Relaxed surfaces of InK4Tl3Al4Na4F24 (P-42m)

Miller indices refer to the conventional cell with roughly a = 8.1 Å, c = 8.1 Å. A slab's termination, or an adsorbate's site, needn't be the most stable one. Unless it was free, the lattice is the bulk crystal's, which may come from another functional.

A (001) slab (8 Al, 48 F, 2 In, 8 K, 8 Na and 6 Tl atoms), relaxed in r2SCAN+rVV10 with the first 30 atoms held:
80
Lattice="8.1418 0 0 0 8.1418 0 0 0 30.0863" pbc="T T F"
F 6.123 2.019 11.918
F 2.019 6.123 11.918
K 0 0 12.107
K 4.071 0 12.107
K 0 4.071 12.107
Tl 4.071 4.071 12.107
F 2.019 2.019 12.296
F 6.123 6.123 12.296
F 2.031 0.217 14.089
F 0.217 2.031 14.089
Al 2.033 2.033 14.105
F 3.85 2.03 14.119
F 2.03 3.85 14.119
F 6.112 4.292 14.119
F 4.292 6.112 14.119
Al 6.109 6.109 14.105
F 7.925 6.111 14.089
F 6.111 7.925 14.089
Na 6.107 2.035 14.157
Na 2.035 6.107 14.157
F 2.052 2.052 15.929
F 6.09 6.09 15.929
In 0 0 16.182
Tl 4.071 0 16.182
Tl 0 4.071 16.182
K 4.071 4.071 16.182
F 6.09 2.052 16.434
F 2.052 6.09 16.434
Na 2.035 2.035 18.206
Na 6.107 6.107 18.206
F 2.104 2.104 7.895
F 6.038 6.038 7.895
Tl 4.071 0 7.984
Tl 0 4.071 7.984
In 0 0 8.071
K 4.071 4.071 8.173
F 6.106 2.035 8.297
F 2.035 6.106 8.297
F 6.149 0.197 10.104
F 4.314 1.985 10.105
Al 6.128 2.014 10.103
F 7.945 1.993 10.104
Na 2.053 2.053 10.056
F 6.157 3.828 10.105
F 1.985 4.314 10.105
F 0.197 6.149 10.104
Al 2.014 6.128 10.103
Na 6.088 6.088 10.056
F 3.828 6.157 10.105
F 1.993 7.945 10.104
F 6.104 0.226 18.295
F 4.29 2.039 18.265
Al 6.103 2.038 18.279
F 7.916 2.038 18.295
F 6.103 3.852 18.265
F 2.039 4.29 18.265
F 0.226 6.104 18.295
Al 2.038 6.103 18.279
F 3.852 6.103 18.265
F 2.038 7.916 18.295
F 6.112 2.03 20.105
F 2.03 6.112 20.105
K 0 0 20.307
K 4.071 0 20.322
K 0 4.071 20.322
Tl 4.071 4.071 20.348
F 1.99 1.99 20.353
F 6.151 6.151 20.353
Al 1.999 1.999 22.098
Al 6.143 6.143 22.098
F 2.005 0.247 22.306
F 0.247 2.005 22.306
F 3.752 1.992 22.34
F 1.992 3.752 22.34
F 6.149 4.39 22.34
F 4.39 6.149 22.34
F 7.895 6.137 22.306
F 6.137 7.895 22.306
Na 6.095 2.047 22.422
Na 2.047 6.095 22.422

A (001) slab (8 Al, 48 F, 2 In, 8 K, 8 Na and 6 Tl atoms), relaxed in r2SCAN+rVV10 with the first 38 atoms held:
80
Lattice="8.1418 0 0 0 8.1418 0 0 0 30.0656" pbc="T T F"
In 0 0 12.044
Tl 4.071 0 12.044
Tl 0 4.071 12.044
K 4.071 4.071 12.044
F 6.09 2.052 12.296
F 2.052 6.09 12.296
F 6.111 0.217 14.136
Na 2.035 2.035 14.068
F 4.292 2.03 14.106
Al 6.109 2.033 14.12
F 7.925 2.031 14.136
F 6.112 3.85 14.106
F 2.03 4.292 14.106
F 0.217 6.111 14.136
Al 2.033 6.109 14.12
F 3.85 6.112 14.106
Na 6.107 6.107 14.068
F 2.031 7.925 14.136
F 6.123 2.019 15.929
F 2.019 6.123 15.929
K 0 0 16.118
K 4.071 0 16.118
K 0 4.071 16.118
Tl 4.071 4.071 16.118
F 2.019 2.019 16.307
F 6.123 6.123 16.307
F 2.031 0.217 18.101
F 0.217 2.031 18.101
Al 2.033 2.033 18.116
F 3.85 2.03 18.131
F 2.03 3.85 18.131
F 6.112 4.292 18.131
F 4.292 6.112 18.131
Al 6.109 6.109 18.116
F 7.925 6.111 18.101
F 6.111 7.925 18.101
Na 6.107 2.035 18.168
Na 2.035 6.107 18.168
F 6.164 1.978 7.784
F 1.978 6.164 7.784
Tl 4.071 4.071 7.911
K 0 0 8.082
K 4.071 0 8.071
K 0 4.071 8.071
F 2.014 2.014 8.155
F 6.128 6.128 8.155
F 3.87 2.072 9.94
F 2.072 3.87 9.94
F 6.07 4.272 9.94
F 4.272 6.07 9.94
F 2.055 0.242 9.991
Na 6.119 2.023 9.97
F 0.242 2.055 9.991
Al 2.056 2.056 9.962
Na 2.023 6.119 9.97
Al 6.086 6.086 9.962
F 7.899 6.087 9.991
F 6.087 7.899 9.991
F 2.098 2.098 11.788
F 6.044 6.044 11.788
F 2.044 2.044 19.959
F 6.098 6.098 19.959
Tl 4.071 0 20.233
Tl 0 4.071 20.233
K 4.071 4.071 20.217
In 0 0 20.262
F 6.044 2.098 20.332
F 2.098 6.044 20.332
Al 6.072 2.07 22.085
Al 2.07 6.072 22.085
F 6.085 0.314 22.316
F 4.323 2.069 22.313
F 7.828 2.057 22.316
F 6.072 3.819 22.313
F 2.069 4.323 22.313
F 0.314 6.085 22.316
F 3.819 6.072 22.313
F 2.057 7.828 22.316
Na 2.025 2.025 22.361
Na 6.116 6.116 22.361

A (110) slab (8 Al, 48 F, 2 In, 8 K, 8 Na and 6 Tl atoms), relaxed in r2SCAN+rVV10 with the first 32 atoms held:
80
Lattice="8.1494 0 0 0 11.5142 0 0 0 26.7712" pbc="T T F"
Tl 0 0 11.947
K 4.075 0 11.947
Na 2.05 2.879 11.947
F 4.327 2.856 11.947
Al 6.151 2.882 11.947
F 7.96 2.902 11.947
K 0 5.757 11.947
In 4.075 5.757 11.947
Na 2.05 8.635 11.947
Al 6.151 8.632 11.947
F 7.96 8.613 11.947
F 4.327 8.658 11.947
F 6.137 1.6 13.234
F 6.167 4.167 13.23
F 6.167 7.347 13.23
F 6.137 9.915 13.234
F 2.012 1.287 13.547
F 1.982 4.474 13.537
F 1.982 7.04 13.537
F 2.012 10.227 13.547
F 0.189 0 14.849
Al 1.998 0 14.83
F 3.822 0 14.803
Na 6.099 0 14.826
K 0 2.879 14.826
Tl 4.075 2.879 14.826
F 0.189 5.757 14.803
Al 1.998 5.757 14.822
F 3.822 5.757 14.849
Na 6.099 5.757 14.825
K 0 8.636 14.826
Tl 4.075 8.636 14.826
F 1.976 1.34 7.879
F 1.911 4.414 7.904
F 1.911 7.101 7.904
F 1.976 10.174 7.879
Tl 3.778 2.891 8.688
Tl 3.778 8.623 8.688
Al 2.015 0 9.043
F 0.17 0 9.125
F 3.86 0 9.068
Al 1.934 5.757 9.065
F 3.786 5.757 9.069
Na 6.064 0 9.212
K 0.146 2.866 9.188
F 0.102 5.757 9.166
Na 6.01 5.757 9.222
K 0.146 8.648 9.188
F 2.074 1.288 10.37
F 1.979 4.478 10.397
F 1.979 7.036 10.397
F 2.074 10.227 10.37
F 6.158 1.611 10.646
F 6.184 4.148 10.648
F 6.184 7.366 10.648
F 6.158 9.903 10.646
F 1.947 1.279 16.108
F 2.016 4.483 16.126
F 2.016 7.031 16.126
F 1.947 10.235 16.108
F 6.127 1.609 16.391
F 6.25 4.18 16.418
F 6.25 7.334 16.418
F 6.127 9.905 16.391
K 8.042 0 17.56
Na 2.096 2.843 17.568
K 4.351 5.757 17.639
Na 2.096 8.672 17.568
F 7.998 2.753 17.693
Al 6.168 2.87 17.715
F 4.331 2.974 17.685
F 4.331 8.54 17.685
Al 6.168 8.644 17.715
F 7.998 8.761 17.693
Tl 7.992 5.757 18.012
In 4.411 0 18.445
F 6.081 1.472 18.875
F 6.21 4.169 18.917
F 6.21 7.345 18.917
F 6.081 10.042 18.875

A (111) slab (12 Al, 72 F, 3 In, 12 K, 12 Na and 9 Tl atoms), relaxed in r2SCAN+rVV10 with the first 44 atoms held:
120
Lattice="11.5142 0 0 5.7571 9.9778 0 0 0 29.6521" pbc="T T F"
Na 5.757 -0.001 12.467
Na 8.635 5.009 12.482
Na 14.393 5.009 12.482
Na 5.757 9.976 12.468
K 2.879 1.673 13.65
K 8.636 1.673 13.65
F 5.757 1.841 13.741
F 4.474 4.036 13.741
F 7.04 4.036 13.741
In 5.757 6.662 13.65
K 11.514 6.662 13.65
F 11.514 1.814 13.778
F 10.227 4.055 13.767
F 12.801 4.055 13.767
F 8.658 6.868 13.796
F 14.37 6.868 13.796
F 7.347 9.111 13.81
F 9.915 9.089 13.789
F 13.114 9.089 13.789
F 15.681 9.111 13.81
Al 5.757 3.307 14.8
Al 11.514 3.303 14.806
Al 8.632 8.358 14.849
Al 14.397 8.358 14.849
F 10.232 2.549 15.847
F 12.797 2.549 15.847
F 11.514 4.808 15.837
F 4.47 2.579 15.856
F 7.044 2.579 15.856
F 5.757 4.782 15.874
F 7.347 7.631 15.905
F 9.915 7.604 15.891
F 13.114 7.604 15.891
F 15.681 7.631 15.905
F 8.613 9.836 15.892
F 14.416 9.836 15.892
Tl 5.757 0.012 16.001
K 11.514 0.012 16.001
Tl 8.636 5.001 16.001
Tl 14.393 5.001 16.001
Na 2.878 1.687 17.184
Na 8.636 1.687 17.184
Na 5.757 6.655 17.169
Na 11.514 6.655 17.17
Na 8.786 8.403 8.061
Na 14.242 8.403 8.061
In 5.757 0.677 8.821
F 4.459 7.438 8.903
F 7.056 7.438 8.903
F 2.776 0.267 9.035
F 8.738 0.267 9.035
F 5.757 5.194 9.03
F 10.199 7.225 9.038
F 12.829 7.225 9.038
F 4.24 2.416 9.093
F 7.274 2.416 9.093
K 2.88 4.885 9.093
K 8.634 4.885 9.093
K 11.514 0.305 9.18
F 1.647 2.507 9.193
F 9.867 2.507 9.193
F 11.514 5.068 9.189
Al 5.757 6.698 9.952
Al 2.913 1.705 10.133
Al 8.601 1.705 10.133
Al 11.514 6.595 10.098
F 4.28 0.892 11.038
F 7.234 0.892 11.038
F 5.757 8.223 10.975
F 4.464 5.98 11.069
F 7.051 5.98 11.069
F 11.514 8.109 11.115
F 1.696 0.937 11.248
F 9.819 0.937 11.248
F 3.048 3.14 11.238
F 8.466 3.14 11.238
Tl 11.514 3.369 11.193
K 5.757 3.478 11.234
F 10.223 5.92 11.229
F 12.805 5.92 11.229
Tl 8.663 8.295 11.335
Tl 14.365 8.295 11.335
K 5.757 3.37 18.323
In 11.514 3.406 18.258
F 1.296 0.721 18.437
F 10.218 0.721 18.437
K 8.636 8.257 18.44
K 14.393 8.257 18.44
F 5.757 8.477 18.407
F 11.514 8.529 18.436
F 4.462 0.813 18.52
F 7.052 0.813 18.52
F 4.196 5.689 18.501
F 7.318 5.689 18.501
F 9.922 5.731 18.491
F 13.107 5.731 18.491
F 2.876 3.486 18.592
F 8.638 3.486 18.592
Al 5.757 0.007 19.537
Al 5.757 9.947 19.476
Al 8.626 5.017 19.608
Al 14.403 5.017 19.608
F 11.514 1.433 20.55
F 8.618 6.532 20.518
F 14.41 6.532 20.518
F 7.055 9.209 20.468
F 10.219 9.236 20.507
F 12.81 9.236 20.507
F 15.974 9.209 20.468
F 5.757 1.495 20.601
F 4.164 4.256 20.638
F 7.35 4.256 20.638
K 11.514 6.805 20.561
Tl 2.882 1.329 20.69
Tl 8.633 1.329 20.69
F 9.947 4.358 20.662
F 13.082 4.358 20.662
Tl 5.757 6.847 20.761
Na 11.514 3.281 21.556
Na 5.757 3.342 21.651

A (101) slab (8 Al, 48 F, 2 In, 8 K, 8 Na and 6 Tl atoms), relaxed in r2SCAN+rVV10 with the first 32 atoms held:
80
Lattice="8.1418 0 0 0 11.5196 0 0 0 26.8263" pbc="T T F"
F 0.217 5.732 11.919
Al 2.033 5.742 11.931
F 3.85 5.754 11.939
F 0.217 0.044 12.003
Al 2.033 0.034 11.991
F 3.85 0.022 11.983
K 0 2.888 11.961
Tl 4.071 2.888 11.961
Na 6.107 5.777 11.97
In 0 8.648 11.961
Tl 4.071 8.648 11.961
Na 6.107 11.518 11.952
F 2.03 4.468 13.227
F 2.052 7.019 13.234
F 2.019 1.304 13.279
F 2.031 10.282 13.286
F 6.123 1.572 13.546
F 6.112 4.155 13.54
F 6.09 7.376 13.591
F 6.111 9.974 13.594
K 0 0.011 14.841
K 4.071 0.011 14.841
F 7.925 2.849 14.805
F 4.292 2.869 14.827
Al 6.109 2.861 14.815
Tl 0 5.77 14.841
K 4.071 5.77 14.841
Na 2.035 8.642 14.832
Na 2.035 2.899 14.85
F 4.292 8.672 14.855
Al 6.109 8.68 14.867
F 7.925 8.692 14.877
F 6.115 1.548 7.9
F 6.06 4.224 7.926
F 6.021 7.306 7.904
F 6.091 9.994 7.889
Tl 7.9 0.013 8.706
Al 6.079 8.637 9.034
F 4.255 2.839 9.137
Al 6.111 2.896 9.062
F 7.959 2.952 9.121
K 4.302 5.75 9.129
K 7.846 5.767 9.086
F 7.931 8.569 9.084
F 4.229 8.703 9.132
K 4.276 0.018 9.186
Na 2.018 2.838 9.212
Na 1.997 8.694 9.246
F 6.175 1.589 10.379
F 6.109 4.149 10.431
F 6.072 7.377 10.407
F 6.151 9.938 10.367
F 2.022 4.487 10.613
F 2.038 6.978 10.587
F 2.044 1.3 10.695
F 2.063 10.298 10.677
F 6.07 1.568 16.077
F 6.058 4.163 16.081
F 6.125 7.402 16.172
F 6.134 9.956 16.159
F 2.036 1.306 16.402
F 2.095 4.504 16.409
F 2.161 7.077 16.424
F 2.086 10.258 16.359
Na 6.12 0.066 17.6
Na 6.156 5.711 17.575
K 0.221 8.65 17.623
F 0.2 11.464 17.615
Al 2.027 0.002 17.686
F 3.864 0.063 17.681
Tl 4.044 2.878 17.714
F 3.911 5.704 17.721
Al 2.076 5.778 17.73
F 0.245 5.855 17.663
Tl 3.886 8.656 18.036
In 0.307 2.877 18.411
F 1.947 1.367 18.889
F 1.973 4.383 18.891
F 2.09 7.076 18.929
F 2.038 10.205 18.869

A (210) slab (12 Al, 72 F, 3 In, 12 K, 12 Na and 9 Tl atoms), relaxed in r2SCAN+rVV10 with the first 48 atoms held:
120
Lattice="8.1494 0 0 0 18.2056 0 0 0 27.9075" pbc="T T F"
F 2.012 8.388 12.031
F 6.137 17.496 12.041
K 0 3.641 12.135
In 4.075 3.641 12.135
K 0 12.744 12.135
Tl 4.075 12.744 12.135
F 6.137 7.992 12.229
F 2.012 17.1 12.239
F 6.167 1.727 12.849
F 2.012 10.829 12.845
Na 2.05 6.371 13.045
Al 6.151 6.368 13.044
F 7.96 6.35 13.038
Al 1.998 15.474 13.049
F 3.822 15.482 13.024
Na 6.099 15.475 13.046
F 4.327 6.394 13.053
F 0.189 15.467 13.067
F 1.982 1.922 13.238
F 6.137 11.027 13.241
F 6.167 4.744 13.855
F 1.982 13.85 13.862
K 0 0 13.956
Tl 4.075 0 13.956
F 1.982 4.355 14.049
Tl 0 9.103 13.956
K 4.075 9.103 13.956
F 6.167 13.462 14.057
F 6.137 7.178 14.671
F 1.982 16.284 14.674
F 0.189 2.738 14.844
Al 1.998 2.732 14.862
F 3.822 2.724 14.888
Na 6.099 2.731 14.866
Na 2.05 11.834 14.866
F 4.327 11.812 14.859
Al 6.151 11.837 14.867
F 7.96 11.856 14.873
F 2.012 7.376 15.066
F 6.167 16.478 15.062
F 2.012 1.106 15.672
F 6.137 10.213 15.682
K 0 5.462 15.776
Tl 4.075 5.462 15.776
K 0 14.564 15.776
In 4.075 14.564 15.776
F 6.137 0.71 15.87
F 2.012 9.818 15.88
F 6.137 12.586 7.929
In 4.498 10.936 8.411
F 1.925 6.169 8.631
F 6.232 15.22 8.629
K 0.006 10.907 8.675
F 6.047 9.457 9.09
F 3.677 4.552 9.299
Na 6.008 4.374 9.432
F 0.142 4.636 9.367
F 8.002 13.489 9.445
Al 6.175 13.642 9.399
F 4.33 13.715 9.442
Na 2.094 13.607 9.527
Al 1.916 4.69 9.559
F 1.915 9.175 9.629
F 6.114 0.023 9.665
Tl 3.926 7.458 10.008
Tl 7.965 16.541 10.039
F 1.885 3.018 10.103
F 6.067 12.041 10.323
K 8.148 7.343 10.357
F 1.956 11.629 10.407
K 4.305 16.379 10.389
F 6.093 2.553 10.49
F 6.223 14.496 11.032
F 1.916 5.453 11.128
Al 6.128 0.927 11.203
Na 2.025 1.025 11.206
F 0.169 10.03 11.224
Al 1.99 10.015 11.225
F 3.811 9.998 11.195
F 4.286 0.861 11.272
F 7.951 0.903 11.263
Na 6.08 10.004 11.278
F 6.165 5.57 11.39
F 2.021 14.676 11.412
F 2.002 3.526 16.518
F 6.187 12.632 16.5
F 3.836 8.229 16.637
Na 2.086 17.317 16.611
F 7.992 17.303 16.631
Na 6.079 8.087 16.707
F 0.171 8.224 16.664
Al 1.999 8.179 16.715
Al 6.177 17.297 16.683
F 6.164 3.631 16.794
F 4.357 17.286 16.772
F 2.014 12.856 16.857
F 1.994 6.56 17.436
K 0.154 10.933 17.496
F 6.234 15.689 17.53
K 4.154 1.721 17.64
F 1.991 15.296 17.563
Tl 0.048 1.727 17.774
F 6.079 6.095 17.846
Tl 3.783 10.795 17.914
F 2.001 9.084 18.257
F 6.231 18.111 18.296
Al 6.12 4.416 18.352
F 0.126 13.72 18.406
Na 6.032 13.692 18.368
F 4.323 4.429 18.491
F 7.901 4.553 18.509
Na 2.034 4.733 18.473
Al 1.962 13.7 18.51
F 3.812 13.758 18.5
F 2.162 18.12 18.689
F 1.955 12.088 19.231
K 0.137 16.455 19.18
F 6.14 3.023 19.375
Tl 3.829 16.475 19.404
F 1.917 14.701 19.983

A (100) slab (8 Al, 48 F, 2 In, 8 K, 8 Na and 6 Tl atoms), relaxed in r2SCAN+rVV10 with the first 40 atoms held:
80
Lattice="8.1418 0 0 0 8.1494 0 0 0 30.0417" pbc="T T F"
F 2.03 2.012 11.847
F 6.112 6.137 11.847
K 0 0 12.068
Tl 4.071 0 12.068
Tl 0 4.075 12.068
K 4.071 4.075 12.068
F 6.112 2.012 12.289
F 2.03 6.137 12.289
F 6.123 0.189 14.12
F 4.292 2.012 14.109
Al 6.109 1.998 14.106
F 7.925 1.982 14.108
Na 2.035 2.05 14.104
F 6.09 3.822 14.087
F 2.052 4.327 14.087
F 3.85 6.137 14.109
Na 6.107 6.099 14.104
F 0.217 6.167 14.108
Al 2.033 6.151 14.106
F 2.019 7.96 14.12
F 6.111 1.982 15.922
F 2.031 6.167 15.922
K 0 0 16.139
K 4.071 0 16.139
In 0 4.075 16.139
Tl 4.071 4.075 16.139
F 2.031 1.982 16.356
F 6.111 6.167 16.356
F 2.019 0.189 18.158
F 0.217 1.982 18.17
Al 2.033 1.998 18.172
F 3.85 2.012 18.169
Na 6.107 2.05 18.174
F 2.052 3.822 18.191
F 6.09 4.327 18.191
Na 2.035 6.099 18.174
F 4.292 6.137 18.169
Al 6.109 6.151 18.172
F 7.925 6.167 18.17
F 6.123 7.96 18.158
F 6.132 2.012 7.844
F 2.009 6.137 7.844
Tl 4.071 4.075 7.942
In 0 4.075 7.983
K 0 0 8.095
K 4.071 0 8.13
F 2.043 1.97 8.219
F 6.099 6.18 8.219
F 2.012 0.207 10.046
F 0.22 2.033 10.019
Al 2.034 2.017 10.024
Na 6.107 2.045 10.015
F 3.849 2.057 10.033
F 2.043 3.838 10.009
F 6.099 4.311 10.009
Na 2.035 6.105 10.015
F 4.293 6.092 10.033
Al 6.108 6.133 10.024
F 7.922 6.117 10.019
F 6.13 7.942 10.046
F 2.03 2.004 20.008
F 6.112 6.146 20.008
K 0 0 20.253
Tl 4.071 0 20.264
F 6.102 2.044 20.327
Tl 0 4.075 20.259
K 4.071 4.075 20.253
F 2.039 6.105 20.327
Al 6.106 2.044 22.077
Al 2.036 6.105 22.077
F 6.119 0.292 22.306
F 7.859 2.036 22.302
F 4.354 2.056 22.309
F 6.096 3.8 22.293
F 2.046 4.35 22.293
F 0.283 6.113 22.302
F 3.787 6.093 22.309
F 2.023 7.857 22.306
Na 2.036 2.029 22.37
Na 6.106 6.12 22.37

A (100) slab (8 Al, 48 F, 2 In, 8 K, 8 Na and 6 Tl atoms), relaxed in r2SCAN+rVV10 with the first 40 atoms held:
80
Lattice="8.1418 0 0 0 8.1494 0 0 0 30.0454" pbc="T T F"
F 6.111 1.982 11.855
F 2.031 6.167 11.855
K 0 0 12.072
K 4.071 0 12.072
In 0 4.075 12.072
Tl 4.071 4.075 12.072
F 2.031 1.982 12.289
F 6.111 6.167 12.289
F 2.019 0.189 14.091
F 0.217 1.982 14.103
Al 2.033 1.998 14.105
F 3.85 2.012 14.102
Na 6.107 2.05 14.107
F 2.052 3.822 14.124
F 6.09 4.327 14.124
Na 2.035 6.099 14.107
F 4.292 6.137 14.102
Al 6.109 6.151 14.105
F 7.925 6.167 14.103
F 6.123 7.96 14.091
F 2.03 2.012 15.922
F 6.112 6.137 15.922
K 0 0 16.143
Tl 4.071 0 16.143
Tl 0 4.075 16.143
K 4.071 4.075 16.143
F 6.112 2.012 16.364
F 2.03 6.137 16.364
F 6.123 0.189 18.195
F 4.292 2.012 18.184
Al 6.109 1.998 18.181
F 7.925 1.982 18.183
Na 2.035 2.05 18.179
F 6.09 3.822 18.162
F 2.052 4.327 18.162
F 3.85 6.137 18.184
Na 6.107 6.099 18.179
F 0.217 6.167 18.183
Al 2.033 6.151 18.181
F 2.019 7.96 18.195
F 2.042 2.087 7.836
F 6.1 6.062 7.836
Tl 4.071 0 7.967
Tl 0 4.075 7.968
K 0 0 8.118
K 4.071 4.075 8.126
F 6.12 1.986 8.225
F 2.021 6.163 8.225
F 4.296 1.984 10.033
Al 6.112 1.987 10.035
F 7.925 1.98 10.046
Na 2.036 2.061 10.015
F 6.111 3.808 10.015
F 2.031 4.341 10.015
Na 6.105 6.089 10.015
F 0.216 6.169 10.046
Al 2.03 6.162 10.035
F 3.845 6.165 10.033
F 6.107 0.179 10.054
F 2.034 7.97 10.054
F 6.106 1.984 20.017
F 2.036 6.165 20.017
K 0 0 20.237
K 4.071 0 20.238
F 2.047 1.932 20.327
In 0 4.075 20.315
Tl 4.071 4.075 20.264
F 6.094 6.218 20.327
Al 2.034 1.974 22.074
Al 6.108 6.175 22.074
F 2.024 0.234 22.32
F 0.271 1.99 22.261
F 3.788 1.981 22.293
F 2.026 3.728 22.331
F 6.116 4.421 22.331
F 4.354 6.169 22.293
F 7.871 6.159 22.261
F 6.117 7.915 22.32
Na 6.098 2.048 22.369
Na 2.044 6.102 22.369

A (210) slab (12 Al, 72 F, 3 In, 12 K, 12 Na and 9 Tl atoms), relaxed in r2SCAN+rVV10 with the first 60 atoms held:
120
Lattice="8.1494 0 0 0 18.2056 0 0 0 28.915" pbc="T T F"
F 6.167 4.744 12.035
F 1.982 13.85 12.043
K 0 0 12.136
Tl 4.075 0 12.136
Tl 0 9.103 12.136
K 4.075 9.103 12.136
F 1.982 4.355 12.229
F 6.167 13.462 12.237
F 6.137 7.178 12.851
F 1.982 16.284 12.854
F 0.189 2.738 13.024
Al 1.998 2.732 13.043
Na 6.099 2.731 13.046
Na 2.05 11.834 13.047
F 4.327 11.812 13.039
Al 6.151 11.837 13.048
F 3.822 2.724 13.068
F 7.96 11.856 13.054
F 2.012 7.376 13.247
F 6.167 16.478 13.243
F 2.012 1.106 13.853
F 6.137 10.213 13.863
K 0 5.462 13.957
Tl 4.075 5.462 13.957
K 0 14.564 13.957
In 4.075 14.564 13.957
F 6.137 0.71 14.051
F 2.012 9.818 14.061
F 2.012 3.547 14.667
F 6.167 12.651 14.671
F 3.822 8.2 14.845
F 0.189 8.185 14.889
Al 1.998 8.191 14.871
Na 6.099 8.192 14.867
Na 2.05 17.295 14.867
F 4.327 17.317 14.874
Al 6.151 17.292 14.866
F 7.96 17.273 14.86
F 6.137 3.745 15.062
F 1.982 12.845 15.059
F 1.982 6.568 15.684
F 6.167 15.667 15.676
Tl 0 1.821 15.777
K 4.075 1.821 15.777
K 0 10.923 15.777
Tl 4.075 10.923 15.777
F 6.167 6.18 15.878
F 1.982 15.279 15.871
F 1.982 9.002 16.495
F 6.137 18.102 16.492
F 4.327 4.53 16.68
Na 2.05 4.552 16.688
Al 6.151 4.555 16.689
F 7.96 4.573 16.695
F 3.822 13.647 16.709
F 0.189 13.661 16.666
Al 1.998 13.655 16.684
Na 6.099 13.654 16.687
F 2.012 0.094 16.888
F 6.167 9.196 16.884
F 6.181 18.141 7.907
Tl 8.004 16.272 8.497
F 6.083 2.548 8.696
K 4.296 16.298 8.742
F 6.327 14.706 9.187
F 4.322 0.772 9.418
Al 6.163 0.88 9.406
Na 2.091 0.904 9.537
F 7.994 0.976 9.469
In 4.448 3.862 9.637
F 2.017 14.618 9.619
F 6.115 5.401 9.652
Tl 3.944 12.529 10.34
F 6.244 17.487 10.32
K 8.035 3.591 10.443
K 8.127 12.791 10.426
F 2.04 17.072 10.366
F 6.18 7.978 10.473
F 6.117 1.728 11.039
F 2.211 10.943 11.037
F 7.998 6.282 11.233
F 4.305 6.388 11.229
Al 6.153 6.387 11.194
F 3.832 15.448 11.218
F 0.204 15.493 11.22
Al 2.012 15.461 11.219
Na 2.088 6.283 11.31
Na 6.109 15.446 11.272
F 1.942 1.921 11.425
F 6.15 11.047 11.433
F 2 12.007 17.413
K 0.162 16.379 17.514
F 6.149 2.953 17.554
In 3.957 7.441 17.565
K 8.11 7.357 17.583
F 2.051 2.553 17.691
F 6.105 11.717 17.892
Tl 3.808 16.194 17.998
F 1.988 14.563 18.242
F 6.197 5.387 18.339
Na 6.06 0.932 18.363
Al 6.144 10.054 18.405
F 0.153 0.942 18.499
Al 1.998 0.9 18.543
F 3.847 0.953 18.5
F 4.354 10.042 18.514
F 7.915 10.105 18.467
F 1.967 5.555 18.561
Na 2.016 10.175 18.621
F 1.99 17.482 19.241
K 0.098 3.647 19.318
F 1.933 7.996 19.463
F 6.173 8.753 19.568
Tl 3.807 3.5 19.707
F 1.983 1.829 20.067
Al 1.929 6.355 20.117
Na 5.972 6.703 20.199
F 0.166 6.452 20.302
F 3.658 6.51 20.464
F 1.905 4.844 21.009

A (101) slab (8 Al, 48 F, 2 In, 8 K, 8 Na and 6 Tl atoms), relaxed in r2SCAN+rVV10 with the first 28 atoms held:
80
Lattice="8.1418 0 0 0 11.5196 0 0 0 29.6258" pbc="T T F"
F 6.111 1.566 13.18
F 6.09 4.165 13.183
F 6.112 7.386 13.234
F 6.123 9.969 13.228
F 2.031 1.259 13.488
F 2.052 4.522 13.54
F 2.03 7.073 13.547
F 2.019 10.237 13.495
F 3.85 0 14.791
Na 6.107 0.023 14.822
In 0 2.893 14.813
Tl 4.071 2.893 14.813
Al 2.033 5.799 14.843
F 3.85 5.787 14.835
Na 6.107 5.764 14.804
K 0 8.653 14.813
Tl 4.071 8.653 14.813
F 0.217 11.497 14.771
Al 2.033 11.507 14.783
F 0.217 5.809 14.855
F 2.052 1.265 16.086
F 2.031 4.527 16.138
F 2.019 7.069 16.131
F 2.03 10.233 16.079
F 6.09 1.622 16.443
F 6.111 4.22 16.445
F 6.123 7.337 16.398
F 6.112 9.92 16.391
F 1.884 10.401 7.844
F 1.719 1.522 7.999
In 0.36 9.087 8.831
Al 1.924 0.18 9.079
F 8.108 11.445 9.091
K 7.953 2.696 9.15
Na 5.803 11.444 9.161
F 3.676 0.164 9.251
F 1.79 10.241 10.337
F 1.712 1.26 10.513
F 6.094 1.563 10.635
F 6.132 4.164 10.65
F 6.107 9.965 10.69
F 6.082 7.32 10.761
Tl 7.915 5.862 11.734
K 4.015 0.014 11.9
F 4.263 2.906 11.936
Al 6.071 2.858 11.885
F 7.91 2.872 11.888
Al 6.083 8.684 11.922
Na 2.028 2.832 12.015
K 4.25 5.783 12.01
Na 2.037 8.719 11.968
F 4.264 8.657 11.98
F 7.925 8.659 11.976
K 8.055 11.503 11.979
K 4.237 0.003 17.539
Na 1.981 2.961 17.63
K 4.133 5.786 17.644
Na 1.994 8.602 17.638
F 7.925 8.62 17.644
F 4.251 2.857 17.708
Al 6.093 2.918 17.745
F 7.904 2.935 17.712
K 0.036 5.785 17.698
Al 6.117 8.631 17.696
F 4.272 8.695 17.697
Tl 7.907 0.017 18.034
F 6.069 1.568 18.929
F 6.099 9.978 18.889
F 6.013 4.195 18.997
F 6.049 7.352 18.953
F 2.327 4.512 19.182
F 2.327 7.052 19.172
F 0.378 5.787 20.315
Al 2.133 5.79 20.526
F 4.096 5.792 20.534
Na 6.39 5.788 20.455
Tl 4.015 8.419 20.639
Tl 3.994 3.144 20.66
F 2.214 4.479 21.698
F 2.214 7.116 21.683
